Relaxed structures from a DFT study of Sb on Ge's site at the 90° Shockley partial in Ge (Fd-3m)

They can include metastable forms and reference structures, such as a clean host or a free molecule. Learned potentials proposed many of the starting structures, and made any amorphous part.

The defect in the dipole's cell (Ge575Sb, charge -1), relaxed in r2SCAN:
576
Lattice="19.6782 -19.7375 0.0104 21.9969 19.7375 -0.0297 0 0 16.0607" pbc="T T T"
Ge 20.504 -16.859 0.024
Ge 22.784 -16.024 0.019
Ge 15.735 -13.572 0.02
Ge 22.69 -13.568 0.013
Ge 18.052 -12.741 0.02
Ge 24.967 -12.707 0.008
Ge 11.008 -10.309 0.02
Ge 18.021 -10.272 0.013
Ge 24.931 -10.271 0.004
Ge 20.342 -9.451 0.009
Ge 20.372 -6.988 0.009
Ge 29.528 -6.288 0.014
Ge 15.73 -6.161 0.004
Ge 22.695 -6.162 0.003
Ge 8.612 -6.148 0.012
Ge 29.561 -3.876 0.016
Ge 8.529 -3.671 0.002
Ge 15.833 -3.691 0.004
Ge 22.803 -3.702 0.004
Ge 36.291 -3.749 0.034
Ge 3.829 -2.878 0.026
Ge 18.205 -2.879 0.002
Ge 25.127 -2.866 -0.006
Ge 18.517 -0.426 0.009
Ge 38.247 -0.426 0.013
Ge 1.138 0.414 0.044
Ge 20.85 0.418 -0.01
Ge 35.517 2.806 0.014
Ge 7.675 2.916 -0.002
Ge 21.151 2.871 0.001
Ge 14.359 3.019 0.017
Ge 30.621 3.527 0.017
Ge 23.5 3.699 -0.002
Ge 37.818 3.697 0.006
Ge 16.661 3.767 0.002
Ge 30.658 6.046 0.001
Ge 16.721 6.204 0.003
Ge 23.611 6.162 -0.002
Ge 33.003 6.919 -0.002
Ge 19.026 7.012 -0.003
Ge 25.955 6.968 0
Ge 25.983 9.439 -0.002
Ge 19.045 9.461 0.001
Ge 14.454 10.266 0.014
Ge 21.349 10.286 -0.006
Ge 28.318 10.253 0.008
Ge 14.424 12.701 0.043
Ge 21.311 12.744 -0.005
Ge 28.29 12.733 -0.003
Ge 16.703 13.546 0.002
Ge 23.618 13.565 -0.008
Ge 23.522 16.026 -0.005
Ge 18.876 16.85 0.001
Ge 31.866 -3.163 0.063
Ge 3.502 -0.414 0.089
Ge 35.89 0.343 0.099
Ge 7.953 0.448 0.076
Ge 13.922 0.642 0.275
Ge 11.604 0.65 1.308
Ge 11.044 3.002 1.843
Ge 12.197 -6.086 1.946
Ge 12.233 -3.58 1.878
Ge 8.718 7.068 1.938
Ge 17.048 -16.858 2.033
Ge 19.34 -16.016 2.032
Ge 19.237 -13.558 2.024
Ge 26.126 -13.528 2.001
Ge 14.511 -12.795 2.028
Ge 21.538 -12.732 2.018
Ge 14.505 -10.3 2.015
Ge 21.502 -10.274 2.014
Ge 28.378 -10.248 1.98
Ge 16.842 -9.463 2.023
Ge 30.696 -9.498 2.003
Ge 9.839 -9.444 2.027
Ge 23.804 -9.439 2.013
Ge 30.686 -7.082 2.007
Ge 16.875 -6.983 2.024
Ge 23.83 -6.986 2.011
Ge 9.844 -6.933 2.015
Ge 19.219 -6.169 2.019
Ge 26.138 -6.167 1.999
Ge 5.034 -3.69 2.038
Ge 19.325 -3.702 2.022
Ge 26.24 -3.709 1.995
Ge 21.672 -2.874 2.01
Ge 28.554 -2.902 2.015
Ge 7.356 -2.828 2.047
Ge 14.677 -2.818 1.989
Ge 35.208 -2.827 2.033
Ge 21.936 -0.416 2.007
Ge 28.826 -0.422 1.982
Ge 34.492 -0.437 2.018
Ge 17.487 0.424 2.038
Ge 24.294 0.41 1.964
Ge 39.374 0.414 2.004
Ge 4.266 2.885 2.02
Ge 17.718 2.881 2.014
Ge 24.65 2.859 1.999
Ge 34.206 3.526 2.024
Ge 27.05 3.64 1.993
Ge 20.039 3.708 2.009
Ge 6.511 3.767 1.984
Ge 13.273 3.899 1.997
Ge 34.172 6.043 2.006
Ge 27.129 6.12 1.998
Ge 20.145 6.166 2.005
Ge 13.3 6.304 2.008
Ge 29.498 6.899 2.024
Ge 15.609 7.04 2.009
Ge 22.466 6.996 2.003
Ge 29.511 9.41 2.009
Ge 15.61 9.468 2.016
Ge 22.499 9.458 2.003
Ge 17.901 10.29 2.006
Ge 24.821 10.28 2.002
Ge 17.859 12.735 2.007
Ge 24.794 12.747 2.003
Ge 20.148 13.564 2.002
Ge 27.116 13.578 2.004
Ge 20.046 16.015 2.001
Ge 22.328 16.849 1.998
Ge 22.021 19.313 2.006
Ge 32.957 -6.224 2.068
Ge 32.987 -3.782 2.128
Ge 15.175 -0.386 2.084
Ge 4.675 0.434 2.096
Ge 31.76 2.749 2.091
Ge 7.089 -0.356 2.202
Ge 31.238 0.323 2.406
Ge 11.741 -0.357 3.611
Ge 11.13 -2.766 3.913
Ge 27.644 0.368 3.948
Ge 35.925 0.358 3.867
Ge 9.889 3.854 3.865
Ge 9.875 6.278 3.921
Ge 20.515 -16.852 4.039
Ge 22.793 -16.011 4.037
Ge 15.743 -13.577 4.029
Ge 22.693 -13.56 4.027
Ge 18.058 -12.743 4.03
Ge 24.979 -12.728 4.018
Ge 11.006 -10.31 4.031
Ge 18.027 -10.279 4.025
Ge 24.939 -10.285 4.015
Ge 20.346 -9.456 4.022
Ge 27.23 -9.465 3.995
Ge 13.335 -9.433 4.013
Ge 20.376 -6.995 4.021
Ge 27.23 -7.038 4.004
Ge 13.349 -6.927 3.989
Ge 29.54 -6.308 4.005
Ge 22.694 -6.164 4.017
Ge 8.682 -6.059 4.033
Ge 15.711 -6.132 4.029
Ge 29.558 -3.903 4.005
Ge 15.785 -3.65 4.037
Ge 22.8 -3.708 4.012
Ge 36.317 -3.744 4.015
Ge 8.67 -3.537 4.027
Ge 3.8 -2.887 4.035
Ge 18.178 -2.864 4.031
Ge 25.122 -2.887 4.002
Ge 3.478 -0.422 4.043
Ge 25.331 -0.429 3.995
Ge 38.278 -0.421 4.012
Ge 1.151 0.422 4.023
Ge 20.845 0.42 4.043
Ge 28.164 2.797 4.033
Ge 35.53 2.809 4.014
Ge 14.294 2.908 3.981
Ge 21.159 2.874 4.016
Ge 7.624 3.015 4.018
Ge 16.606 3.713 4.016
Ge 23.508 3.703 4.004
Ge 37.829 3.697 4.005
Ge 16.699 6.167 4.014
Ge 23.62 6.169 4.006
Ge 33.002 6.917 4.015
Ge 19.008 6.988 4.011
Ge 25.967 6.981 3.999
Ge 12.164 7.07 4.014
Ge 19.035 9.441 4.008
Ge 12.157 9.487 4.019
Ge 26.001 9.46 4.004
Ge 14.463 10.264 4.024
Ge 21.339 10.274 4.011
Ge 28.342 10.288 4.007
Ge 14.442 12.691 4.04
Ge 21.303 12.731 4.009
Ge 28.338 12.787 4.004
Ge 16.715 13.55 4.017
Ge 23.607 13.555 4.008
Ge 23.503 16.013 4.005
Ge 18.901 16.852 4.012
Ge 18.482 -0.409 4.092
Ge 14.035 0.445 4.064
Ge 30.622 3.546 4.119
Ge 30.649 6.059 4.069
Ge 31.79 -3.016 4.152
Ge 8.056 0.627 4.304
Ge 31.271 -0.673 4.719
Ge 10.363 0.641 5.347
Ge 28.93 -0.639 5.747
Ge 10.924 2.983 5.873
Ge 17.037 -16.86 6.049
Ge 19.334 -16.023 6.049
Ge 19.233 -13.564 6.041
Ge 26.126 -13.51 6.04
Ge 14.559 -12.741 6.033
Ge 21.535 -12.738 6.037
Ge 14.529 -10.264 6.019
Ge 21.496 -10.281 6.033
Ge 28.387 -10.255 5.998
Ge 23.799 -9.454 6.023
Ge 30.687 -9.457 6.031
Ge 9.837 -9.447 6.038
Ge 16.861 -9.446 6.029
Ge 16.89 -6.977 6.025
Ge 23.818 -7.006 6.024
Ge 30.683 -7.035 6.035
Ge 9.842 -6.941 6.037
Ge 19.231 -6.166 6.026
Ge 26.124 -6.199 6.014
Ge 12.191 -6.093 6.013
Ge 26.185 -3.762 6.015
Ge 5.017 -3.712 6.031
Ge 19.339 -3.705 6.025
Ge 12.219 -3.589 5.988
Ge 28.491 -3.019 5.995
Ge 21.685 -2.873 6.021
Ge 35.188 -2.904 6.021
Ge 7.318 -2.824 6.023
Ge 21.965 -0.418 6.036
Ge 34.979 -0.426 5.955
Ge 24.294 0.425 6.016
Ge 39.423 0.421 6.001
Ge 4.274 2.899 6.034
Ge 17.703 2.874 6.028
Ge 24.632 2.876 6.019
Ge 13.234 3.743 5.998
Ge 20.034 3.701 6.021
Ge 27.008 3.684 6.013
Ge 34.331 3.665 6.03
Ge 6.523 3.793 6.046
Ge 34.236 6.139 6.02
Ge 13.27 6.187 6.005
Ge 20.142 6.163 6.019
Ge 27.109 6.154 6.017
Ge 8.734 7.049 5.956
Ge 15.575 6.996 6.019
Ge 22.467 6.986 6.016
Ge 29.466 6.957 6.037
Ge 15.594 9.437 6.027
Ge 22.498 9.449 6.016
Ge 29.498 9.446 6.023
Ge 17.895 10.259 6.015
Ge 24.821 10.266 6.014
Ge 17.865 12.703 6.008
Ge 24.789 12.733 6.012
Ge 20.15 13.557 6.018
Ge 27.108 13.559 6.011
Ge 20.062 16.013 6.013
Ge 22.344 16.852 6.019
Ge 22.086 19.324 6.024
Ge 32.985 -6.261 6.066
Ge 32.971 -3.841 6.103
Ge 14.63 -2.816 6.07
Ge 6.808 -0.386 6.131
Ge 4.506 0.431 6.075
Ge 17.311 0.43 6.102
Ge 32.007 2.791 6.114
Ge 14.888 -0.347 6.207
Ge 32.684 0.387 6.381
Ge 10.227 -0.391 7.625
Ge 27.914 0.344 7.833
Ge 10.85 -2.803 7.92
Ge 9.89 3.842 7.913
Ge 15.74 -13.565 8.049
Ge 22.702 -13.556 8.044
Ge 18.058 -12.736 8.049
Ge 24.979 -12.69 8.04
Ge 11.008 -10.298 8.049
Ge 18.024 -10.269 8.043
Ge 24.951 -10.248 8.034
Ge 13.345 -9.455 8.028
Ge 20.345 -9.448 8.04
Ge 27.252 -9.429 8.006
Ge 13.377 -6.966 8.004
Ge 20.374 -6.986 8.039
Ge 27.271 -6.989 8.021
Ge 15.731 -6.159 8.035
Ge 22.698 -6.161 8.033
Ge 29.58 -6.19 8.038
Ge 8.611 -6.145 8.042
Ge 36.33 -3.789 8.006
Ge 8.527 -3.669 8.033
Ge 15.833 -3.689 8.035
Ge 22.803 -3.699 8.033
Ge 29.617 -3.744 8.042
Ge 18.205 -2.877 8.034
Ge 25.134 -2.875 8.02
Ge 18.518 -0.424 8.044
Ge 25.497 -0.429 7.952
Ge 38.362 -0.43 8.014
Ge 20.853 0.42 8.029
Ge 36.052 0.373 7.975
Ge 28.206 2.81 7.977
Ge 35.535 2.815 8.044
Ge 7.674 2.916 8.029
Ge 21.151 2.873 8.033
Ge 14.357 3.017 8.047
Ge 30.624 3.588 8.035
Ge 23.5 3.702 8.03
Ge 37.836 3.706 8.036
Ge 16.659 3.768 8.031
Ge 30.651 6.089 8.027
Ge 16.721 6.204 8.028
Ge 23.609 6.164 8.029
Ge 9.866 6.264 7.965
Ge 33.001 6.934 8.021
Ge 12.165 7.037 8.005
Ge 19.026 7.012 8.027
Ge 25.952 6.971 8.03
Ge 25.981 9.442 8.028
Ge 12.16 9.458 8.01
Ge 19.046 9.46 8.027
Ge 14.462 10.25 8.038
Ge 21.351 10.283 8.024
Ge 28.315 10.259 8.034
Ge 21.316 12.739 8.024
Ge 28.288 12.737 8.026
Ge 16.724 13.513 8.013
Ge 23.622 13.563 8.024
Ge 23.527 16.022 8.025
Ge 18.904 16.837 8.02
Ge 20.518 -16.853 8.058
Ge 22.796 -16.014 8.052
Ge 31.932 -2.985 8.139
Ge 3.834 -2.88 8.058
Ge 3.523 -0.413 8.131
Ge 1.172 0.421 8.09
Ge 7.949 0.447 8.108
Ge 14.441 12.679 8.061
Ge 13.918 0.641 8.306
Ge 32.512 -0.641 8.641
Ge 11.601 0.649 9.339
Ge 34.789 -0.63 9.797
Ge 12.232 -3.578 9.908
Ge 11.043 3.002 9.873
Ge 26.127 -13.527 10.032
Ge 21.541 -12.73 10.049
Ge 14.503 -10.299 10.044
Ge 21.505 -10.272 10.044
Ge 28.377 -10.247 10.011
Ge 30.69 -9.496 10.026
Ge 23.808 -9.436 10.043
Ge 30.683 -7.078 10.03
Ge 23.835 -6.984 10.039
Ge 9.843 -6.928 10.045
Ge 19.22 -6.168 10.049
Ge 26.144 -6.164 10.029
Ge 12.197 -6.083 9.976
Ge 26.237 -3.71 10.03
Ge 35.229 -3.021 10.037
Ge 21.678 -2.872 10.041
Ge 14.676 -2.817 10.02
Ge 21.972 -0.417 10.028
Ge 28.766 -0.439 9.968
Ge 24.353 0.406 9.984
Ge 39.396 0.421 10.037
Ge 17.717 2.884 10.044
Ge 24.66 2.86 10.024
Ge 34.179 3.525 10.033
Ge 27.057 3.637 10.019
Ge 20.039 3.711 10.041
Ge 6.513 3.768 10.016
Ge 13.272 3.897 10.027
Ge 34.162 6.049 10.026
Ge 27.131 6.122 10.025
Ge 20.143 6.17 10.037
Ge 13.301 6.301 10.036
Ge 15.611 7.032 10.038
Ge 22.465 6.996 10.036
Ge 8.718 7.068 9.968
Ge 29.506 9.427 10.038
Ge 15.615 9.457 10.043
Ge 22.498 9.458 10.037
Ge 17.905 10.284 10.037
Ge 24.821 10.279 10.034
Ge 17.866 12.727 10.036
Ge 24.794 12.746 10.036
Ge 20.154 13.557 10.033
Ge 27.116 13.576 10.037
Ge 20.055 16.007 10.029
Ge 22.335 16.847 10.03
Ge 22.039 19.312 10.045
Ge 17.056 -16.854 10.062
Ge 19.348 -16.013 10.064
Ge 19.24 -13.556 10.054
Ge 14.507 -12.796 10.053
Ge 16.841 -9.463 10.053
Ge 9.839 -9.437 10.057
Ge 16.875 -6.983 10.054
Ge 32.976 -6.3 10.101
Ge 32.972 -3.884 10.134
Ge 5.034 -3.692 10.073
Ge 19.328 -3.7 10.052
Ge 28.55 -2.906 10.055
Ge 7.356 -2.829 10.08
Ge 15.172 -0.385 10.115
Ge 4.681 0.434 10.139
Ge 17.483 0.427 10.069
Ge 31.707 2.772 10.106
Ge 4.27 2.885 10.054
Ge 29.491 6.925 10.052
Ge 7.092 -0.357 10.239
Ge 31.068 0.368 10.282
Ge 11.74 -0.357 11.642
Ge 11.13 -2.766 11.944
Ge 35.804 0.349 11.897
Ge 9.889 3.852 11.895
Ge 24.979 -12.728 12.049
Ge 24.939 -10.283 12.046
Ge 27.231 -9.461 12.026
Ge 13.336 -9.43 12.043
Ge 20.377 -6.997 12.049
Ge 27.233 -7.032 12.037
Ge 13.351 -6.925 12.019
Ge 29.543 -6.298 12.031
Ge 22.696 -6.163 12.045
Ge 29.575 -3.89 12.042
Ge 22.805 -3.706 12.043
Ge 25.128 -2.878 12.037
Ge 25.38 -0.423 12.032
Ge 38.208 -0.433 11.983
Ge 27.721 0.35 12.027
Ge 35.494 2.822 12.02
Ge 14.294 2.909 12.012
Ge 21.163 2.873 12.043
Ge 7.625 3.013 12.05
Ge 16.606 3.714 12.048
Ge 23.514 3.698 12.032
Ge 37.816 3.683 12.027
Ge 16.699 6.168 12.048
Ge 23.622 6.166 12.036
Ge 9.874 6.274 11.95
Ge 33.002 6.925 12.042
Ge 19.007 6.992 12.045
Ge 25.969 6.976 12.031
Ge 12.162 7.067 12.041
Ge 19.032 9.446 12.046
Ge 12.154 9.483 12.042
Ge 26.002 9.456 12.035
Ge 21.338 10.275 12.045
Ge 28.342 10.287 12.044
Ge 21.301 12.732 12.046
Ge 28.338 12.785 12.039
Ge 23.605 13.554 12.042
Ge 23.5 16.012 12.041
Ge 18.904 16.848 12.036
Ge 20.514 -16.853 12.073
Ge 22.793 -16.012 12.069
Ge 15.731 -13.585 12.056
Ge 22.692 -13.56 12.058
Ge 18.05 -12.751 12.058
Ge 11.007 -10.304 12.059
Ge 18.023 -10.284 12.055
Ge 20.344 -9.459 12.051
Ge 8.683 -6.06 12.065
Ge 15.713 -6.131 12.059
Ge 36.335 -3.771 12.076
Ge 15.787 -3.649 12.066
Ge 8.67 -3.538 12.059
Ge 31.818 -3.009 12.125
Ge 3.798 -2.889 12.07
Ge 18.181 -2.863 12.06
Ge 3.472 -0.424 12.082
Ge 18.491 -0.408 12.114
Ge 1.14 0.42 12.07
Ge 14.033 0.446 12.095
Ge 20.86 0.418 12.061
Ge 28.165 2.798 12.065
Ge 30.599 3.592 12.136
Ge 30.643 6.089 12.09
Ge 14.469 10.234 12.057
Ge 14.452 12.651 12.078
Ge 16.719 13.525 12.054
Ge 8.059 0.626 12.338
Ge 31.279 -0.636 12.514
Ge 10.365 0.641 13.38
Ge 29.027 -0.639 13.884
Ge 10.926 2.983 13.904
Ge 14.53 -10.262 14.048
Ge 28.382 -10.264 14.026
Ge 26.121 -6.19 14.045
Ge 12.191 -6.094 14.044
Ge 26.196 -3.746 14.05
Ge 12.22 -3.59 14.018
Ge 28.513 -3.023 14.044
Ge 34.986 -0.463 14.042
Ge 24.299 0.42 14.041
Ge 39.311 0.403 14.033
Ge 24.634 2.871 14.049
Ge 13.235 3.745 14.029
Ge 20.037 3.7 14.049
Ge 27.01 3.677 14.05
Ge 27.112 6.147 14.049
Ge 13.27 6.19 14.035
Ge 20.143 6.162 14.05
Ge 34.239 6.151 14.048
Ge 8.732 7.043 13.985
Ge 22.469 6.984 14.046
Ge 22.498 9.447 14.048
Ge 24.822 10.264 14.045
Ge 24.788 12.731 14.044
Ge 27.108 13.557 14.044
Ge 22.015 19.319 14.044
Ge 17.013 -16.867 14.077
Ge 19.317 -16.033 14.076
Ge 19.223 -13.571 14.071
Ge 26.123 -13.514 14.07
Ge 14.561 -12.739 14.064
Ge 21.527 -12.744 14.067
Ge 21.492 -10.285 14.062
Ge 9.839 -9.451 14.071
Ge 23.795 -9.455 14.053
Ge 30.684 -9.47 14.055
Ge 16.862 -9.446 14.06
Ge 30.671 -7.053 14.06
Ge 16.891 -6.977 14.055
Ge 23.817 -7.004 14.053
Ge 9.844 -6.944 14.068
Ge 32.977 -6.288 14.083
Ge 19.232 -6.166 14.056
Ge 32.958 -3.872 14.082
Ge 5.016 -3.713 14.064
Ge 19.341 -3.704 14.054
Ge 21.687 -2.873 14.051
Ge 35.174 -2.932 14.068
Ge 7.318 -2.826 14.055
Ge 14.632 -2.815 14.1
Ge 21.97 -0.42 14.057
Ge 4.507 0.43 14.107
Ge 17.316 0.43 14.126
Ge 32.732 0.456 14.083
Ge 32 2.834 14.093
Ge 4.272 2.897 14.065
Ge 17.705 2.875 14.058
Ge 34.33 3.682 14.061
Ge 6.521 3.79 14.076
Ge 29.47 6.948 14.079
Ge 15.575 6.995 14.057
Ge 15.593 9.435 14.07
Ge 29.5 9.439 14.06
Ge 17.89 10.265 14.056
Ge 17.856 12.713 14.063
Ge 20.141 13.565 14.052
Ge 20.047 16.023 14.058
Ge 22.332 16.854 14.051
Ge 6.808 -0.387 14.163
Ge 14.891 -0.346 14.234
Ge 10.231 -0.391 15.656
Ge 10.851 -2.804 15.95
Ge 27.853 0.324 15.909
Ge 9.891 3.842 15.944
Ge 27.228 -9.466 16.035
Ge 13.376 -6.97 16.034
Sb 31.337 -0.618 16
Ge 25.449 -0.415 16.017
Ge 28.185 2.786 16.022
Ge 9.866 6.264 15.995
Ge 12.165 7.039 16.036
Ge 12.158 9.46 16.041
Ge 13.344 -9.46 16.059
Ge 27.226 -7.038 16.051
